Relaxed surfaces of SbTe2Cu (P3m1)

Miller indices refer to the conventional cell with roughly a = 4.3 Å, c = 7.0 Å. A slab's termination, or an adsorbate's site, needn't be the most stable one. Unless it was free, the lattice is the bulk crystal's, which may come from another functional.

A (0001) slab (2 Cu, 2 Sb and 4 Te atoms), relaxed in r2SCAN with the first 4 atoms held:
8
Lattice="4.3256 0 0 -2.1628 3.7461 0 0 0 25.7738" pbc="T T F"
Sb 0 0 9.945
Te 0 2.497 11.597
Cu 0 2.497 14.177
Te 2.163 1.249 14.938
Te 2.163 1.249 7.652
Cu 0 2.497 8.215
Sb 0 0 17.036
Te 0 2.497 18.666

A (11-20) slab (7 Cu, 7 Sb and 14 Te atoms), relaxed in r2SCAN:
28
Lattice="7.0371 0 0 0 7.4922 0 0 0 27.2568" pbc="T T F"
Te 5.012 2.607 7.007
Te 1.614 4.904 7.025
Sb 0.098 7.224 7.427
Cu 3.925 4.637 8.01
Sb 6.82 3.566 8.944
Cu 4.275 1.498 9.189
Te 1.668 1.249 9.25
Te 5.04 6.457 9.37
Te 1.743 5.049 11.393
Te 5.016 2.559 11.462
Cu 4.282 5.016 11.541
Sb 0.149 0.013 11.582
Te 1.803 1.332 13.628
Cu 4.371 1.312 13.628
Sb 0.254 3.914 13.628
Te 5.163 6.315 13.628
Sb 0.149 0.013 15.675
Cu 4.282 5.016 15.715
Te 5.016 2.559 15.795
Te 1.743 5.049 15.864
Te 5.04 6.457 17.887
Te 1.668 1.249 18.007
Cu 4.275 1.498 18.068
Sb 6.82 3.566 18.313
Cu 3.925 4.637 19.247
Sb 0.098 7.224 19.83
Te 5.012 2.607 20.25
Te 1.614 4.904 20.232

A (01-13) slab (7 Cu, 7 Sb and 14 Te atoms), relaxed in r2SCAN with the first 9 atoms held:
28
Lattice="4.3256 0 0 -2.1628 13.2597 0 0 0 28.016" pbc="T T F"
Sb 0 6.36 11.854
Cu 0 2.755 12.905
Te 2.163 4.217 12.924
Te 0 11.471 13.104
Sb 2.163 9.535 13.842
Cu 2.163 5.93 14.893
Te 0 7.392 14.912
Te 0 1.386 15.092
Sb 0 12.71 15.83
Te 2.163 2.06 7.196
Sb 0 0.209 8.061
Te 0 11.075 8.701
Te 0 5.162 9.129
Sb 2.163 3.292 9.866
Cu 2.163 10.644 9.948
Cu 0 12.599 10.763
Te 0 0.963 10.875
Te 2.163 8.312 11.083
Cu 0 9.029 16.943
Te 2.163 10.448 16.865
Te 2.163 4.579 17.145
Cu 2.163 12.741 18.043
Sb 0 2.61 18.241
Te 2.163 0.132 19.183
Te 0 7.904 19.207
Sb 2.163 6.022 19.625
Cu 2.163 2.459 20.149
Te 0 3.621 20.961

A (01-11) slab (5 Cu, 5 Sb and 10 Te atoms), relaxed in r2SCAN with the first 6 atoms held:
20
Lattice="4.3256 0 0 -2.1628 7.9721 0 0 0 28.7195" pbc="T T F"
Te 0 3.823 11.659
Cu 2.163 7.861 13.753
Te 2.163 1.147 14.498
Sb 0 3.538 14.64
Te 2.163 5.583 14.966
Cu 2.163 1.649 17.06
Te 0.333 5.678 7.607
Sb 4.135 0.103 8.255
Te 2.19 2.209 8.437
Cu 2.501 4.777 8.58
Cu -0.066 5.967 10.15
Te 2.157 7.282 11.074
Sb 2.116 1.831 11.412
Te 0.002 2.869 17.707
Sb 2.165 5.228 18.234
Te 0.004 7.34 18.303
Cu 0.008 3.473 20.305
Te 2.172 4.718 21.037
Sb 0.002 7.408 21.18
Te 0.006 1.292 21.633
